Relaxed point defects in Lu3Ga5O12 (Ia-3d)

Each is one defect in a periodic cell, named by the atoms that it adds and removes. Nearby atoms may have rearranged, and its site needn't be the most stable one. Unless it was free, the lattice is the bulk crystal's, which may come from another functional.

Re in place of one Lu atom (Ga20Lu11O48Re), loosely relaxed in HSE06:
80
Lattice="6.0858 6.0858 -6.0858 6.0858 6.0858 6.0858 6.0858 -6.0858 -6.0858" pbc="T T T"
Ga 12.167 0.007 -12.145
O 11.918 0.74 -10.27
Ga 10.687 0 -9.132
Ga 9.15 3.038 -9.121
O 13.446 2.262 -8.788
O 9.469 1.2 -8.435
Ga 12.207 2.987 -7.618
O 8.448 3.375 -7.282
O 7.908 -0.318 -6.778
O 6.782 -4.257 -6.421
O 11.469 1.816 -6.418
O 12.855 4.235 -6.423
Ga 9.119 -1.521 -6.097
Lu 9.123 1.524 -6.083
Lu 15.21 4.56 -6.093
Ga 12.152 6.073 -6.084
Ga 9.096 4.569 -6.033
O 6.77 1.848 -5.756
O 10.344 -0.331 -5.418
O 13.993 6.404 -5.402
O 7.857 5.74 -5.308
O 8.435 -2.711 -4.875
O 14.535 2.708 -4.896
O 9.835 3.37 -4.862
Lu 6.116 -3.053 -4.57
Lu 12.181 3.038 -4.571
Ga 6.122 3.096 -4.56
O 6.402 -0.675 -4.262
O 12.499 0.683 -4.263
O 11.833 5.388 -4.247
O 9.386 7.223 -3.786
O 8.804 1.216 -3.73
O 15.556 4.885 -3.742
O 4.919 2.375 -3.368
O 7.36 3.822 -3.389
O 13.394 8.44 -3.363
Ga 3.065 3.046 -3.058
Ga 9.136 9.099 -3.054
Lu 4.564 0 -3.047
Ga 7.607 -0.001 -3.047
Lu 10.65 -0.001 -3.047
Ga 9.136 3.072 -3.039
Re 7.61 6.084 -3.046
Ga 10.617 6.084 -3.046
Lu 13.694 6.083 -3.047
O 4.918 -2.376 -2.723
O 10.96 2.371 -2.715
O 13.396 3.729 -2.728
O 8.804 -1.217 -2.361
O 2.729 1.216 -2.37
O 9.387 4.945 -2.304
O 5.832 5.346 -1.907
O 6.402 0.673 -1.829
O 11.834 6.781 -1.846
Lu 6.113 3.053 -1.521
Ga 12.184 3.051 -1.525
Lu 12.178 9.132 -1.517
O 8.436 2.711 -1.217
O 3.738 3.372 -1.215
O 9.832 8.797 -1.23
O 7.855 6.43 -0.786
O 4.213 -0.325 -0.671
O 10.345 0.331 -0.674
O 11.478 4.253 -0.332
Ga 9.095 7.598 -0.058
Lu 3.018 1.525 0.008
Ga 9.12 1.521 0.006
Lu 9.102 4.564 -0.013
Ga 6.081 6.077 -0.032
Ga 12.152 6.096 -0.007
O 5.393 1.83 0.326
O 6.783 4.256 0.329
O 11.47 10.354 0.328
O 10.299 6.407 0.665
O 9.825 2.714 1.208
Ga 6.097 3.034 1.518
O 8.814 4.867 2.365
O 4.874 3.712 2.711
Ga 7.611 6.086 3.039
O 6.414 5.403 4.257
